Relaxed structures: Hf2Co6B

Films of Hf2Co6B with (111) faces were cut to different thicknesses. Each has the bulk's composition, and bare surfaces. Indices refer to the conventional cell of the ordered crystal (Fm-3m). The in-plane lattice was held at the bulk's, and all atoms relaxed.

Hf2Co6B (Fm-3m), spin-polarized, relaxed in PBEsol:
{"group": "Fm-3m", "cell": {"a": 7.439}, "sites": [["B", "4a", 0, 0, 0], ["Co", "24e", 0, 0, 0.2609], ["Hf", "8c", 0.25, 0.25, 0.25]]}

The (111) surface of Hf2Co6B (Fm-3m), 4.3 Å film, spin-polarized, relaxed in r2SCAN:
9
Lattice="5.2926 0 0 -2.6463 4.5836 0 0 0 15.2411" pbc="T T F"
Co 2.646 0.05 6.49
Co 1.366 2.267 6.49
Co 3.926 2.267 6.49
Hf 0 0 6.665
B 0 3.056 7.621
Hf 2.646 1.528 8.576
Co 0 1.478 8.751
Co -1.366 3.844 8.751
Co 1.366 3.844 8.751

The (111) surface of Hf2Co6B (Fm-3m), 4.3 Å film, spin-polarized, relaxed in PBEsol:
9
Lattice="5.2605 0 0 -2.6302 4.5557 0 0 0 15.2411" pbc="T T F"
Hf 0 0 6.512
Co 2.63 0.118 6.597
Co 1.417 2.219 6.597
Co 3.844 2.219 6.597
B 0 3.037 7.621
Co 0 1.401 8.644
Co -1.417 3.855 8.644
Co 1.417 3.855 8.644
Hf 2.63 1.519 8.729

The (111) surface of Hf2Co6B (Fm-3m), 8.6 Å film, spin-polarized, relaxed in r2SCAN:
18
Lattice="5.2926 0 0 -2.6463 4.5836 0 0 0 19.5364" pbc="T T F"
Co 2.646 0.048 6.466
Co 1.365 2.268 6.466
Co 3.928 2.268 6.466
Hf 0 0 6.57
B 0 3.056 7.594
Hf 2.646 1.528 8.627
Co 0 1.461 8.733
Co -1.381 3.853 8.733
Co 1.381 3.853 8.733
Co 1.265 0.73 10.803
Co 4.027 0.73 10.803
Co 2.646 3.123 10.803
Hf 0 3.056 10.909
B 2.646 1.528 11.943
Hf 0 0 12.967
Co -1.281 2.316 13.07
Co 1.281 2.316 13.07
Co 0 4.535 13.07

The (111) surface of Hf2Co6B (Fm-3m), 8.6 Å film, spin-polarized, relaxed in PBEsol:
18
Lattice="5.2605 0 0 -2.6302 4.5557 0 0 0 19.5364" pbc="T T F"
Hf 0 0 6.54
Co 2.63 0.093 6.574
Co 1.396 2.231 6.574
Co 3.865 2.231 6.574
B 0 3.037 7.62
Co 0 1.428 8.727
Hf 2.63 1.519 8.701
Co -1.393 3.842 8.727
Co 1.393 3.842 8.727
Co 1.237 0.714 10.809
Co 4.024 0.714 10.809
Hf 0 3.037 10.836
Co 2.63 3.127 10.809
B 2.63 1.519 11.916
Hf 0 0 12.996
Co -1.235 2.324 12.962
Co 1.234 2.324 12.962
Co 0 4.463 12.962

The (111) surface of Hf2Co6B (Fm-3m), 12.9 Å film, spin-polarized, relaxed in r2SCAN:
27
Lattice="5.2926 0 0 -2.6463 4.5836 0 0 0 23.8316" pbc="T T F"
Co 2.646 0.049 6.446
Co 1.365 2.267 6.446
Co 3.927 2.267 6.446
Hf 0 0 6.546
B 0 3.056 7.58
Hf 2.646 1.528 8.618
Co 0 1.455 8.717
Co -1.386 3.856 8.717
Co 1.386 3.856 8.717
Co 1.272 0.734 10.785
Co 4.021 0.734 10.785
Hf 0 3.056 10.844
Co 2.646 3.115 10.785
B 2.646 1.528 11.916
Hf 0 0 12.988
Co -1.272 2.322 13.047
Co 1.272 2.322 13.047
Co 0 4.524 13.047
Co 0 1.601 15.115
Co -1.26 3.783 15.115
Co 1.26 3.783 15.115
Hf 2.646 1.528 15.214
B 0 0 16.251
Hf 0 3.056 17.286
Co 1.365 0.788 17.386
Co 3.927 0.788 17.386
Co 2.646 3.007 17.386

The (111) surface of Hf2Co6B (Fm-3m), 12.9 Å film, spin-polarized, relaxed in PBEsol:
27
Lattice="5.2605 0 0 -2.6302 4.5557 0 0 0 23.8316" pbc="T T F"
Hf 0 0 6.545
Co 2.63 0.09 6.568
Co 1.393 2.233 6.568
Co 3.868 2.233 6.568
B 0 3.037 7.621
Co 0 1.432 8.732
Hf 2.63 1.519 8.693
Co -1.39 3.84 8.732
Co 1.39 3.84 8.732
Co 1.254 0.724 10.8
Co 4.006 0.724 10.8
Hf 0 3.037 10.838
Co 2.63 3.107 10.8
B 2.63 1.519 11.916
Hf 0 0 12.993
Co -1.254 2.313 13.032
Co 1.254 2.313 13.032
Co 0 4.486 13.032
Hf 2.63 1.519 15.138
Co 0 1.605 15.099
Co -1.24 3.753 15.099
Co 1.24 3.753 15.099
B 0 0 16.21
Co 1.393 0.804 17.264
Co 3.868 0.804 17.264
Co 2.63 2.947 17.264
Hf 0 3.037 17.287

The (111) surface of Hf2Co6B (Fm-3m), 17.2 Å film, spin-polarized, relaxed in r2SCAN:
36
Lattice="5.2926 0 0 -2.6463 4.5836 0 0 0 28.1268" pbc="T T F"
Co 2.646 0.049 6.436
Co 1.366 2.267 6.436
Co 3.927 2.267 6.436
Hf 0 0 6.532
B 0 3.056 7.568
Hf 2.646 1.528 8.605
Co 0 1.454 8.704
Co -1.387 3.857 8.704
Co 1.387 3.857 8.704
Co 1.271 0.734 10.774
Co 4.021 0.734 10.774
Hf 0 3.056 10.824
Co 2.646 3.116 10.774
B 2.646 1.528 11.903
Hf 0 0 12.976
Co -1.268 2.324 13.03
Co 1.268 2.324 13.03
Co 0 4.52 13.03
Co 0 1.591 15.097
Co -1.268 3.788 15.097
Co 1.268 3.788 15.097
Hf 2.646 1.528 15.151
B 0 0 16.224
Hf 0 3.056 17.303
Co 1.375 0.794 17.353
Co 3.918 0.794 17.353
Co 2.646 2.996 17.353
Co 2.646 0.074 19.423
Co 1.387 2.255 19.423
Co 3.905 2.255 19.423
Hf 0 0 19.522
B 0 3.056 20.558
Hf 2.646 1.528 21.595
Co 0 1.479 21.691
Co -1.366 3.844 21.691
Co 1.366 3.844 21.691

The (111) surface of Hf2Co6B (Fm-3m), 17.2 Å film, spin-polarized, relaxed in PBEsol:
36
Lattice="5.2605 0 0 -2.6302 4.5557 0 0 0 28.1268" pbc="T T F"
Hf 0 0 6.546
Co 2.63 0.09 6.569
Co 1.393 2.233 6.569
Co 3.868 2.233 6.569
B 0 3.037 7.621
Co 0 1.433 8.734
Hf 2.63 1.519 8.692
Co -1.389 3.839 8.734
Co 1.389 3.839 8.734
Co 1.255 0.725 10.798
Co 4.006 0.725 10.798
Hf 0 3.037 10.841
Co 2.63 3.107 10.798
B 2.63 1.519 11.916
Hf 0 0 12.993
Co -1.257 2.312 13.035
Co 1.257 2.312 13.035
Co 0 4.488 13.035
Hf 2.63 1.519 15.134
Co 0 1.586 15.092
Co -1.257 3.763 15.092
Co 1.257 3.763 15.092
B 0 0 16.21
Co 1.375 0.794 17.329
Co 3.885 0.794 17.329
Hf 0 3.037 17.286
Co 2.63 2.968 17.329
Hf 0 0 19.435
Co 2.63 0.085 19.393
Co 1.389 2.235 19.393
Co 3.871 2.235 19.393
B 0 3.037 20.506
Co 0 1.429 21.558
Hf 2.63 1.519 21.58
Co -1.393 3.841 21.558
Co 1.393 3.841 21.558
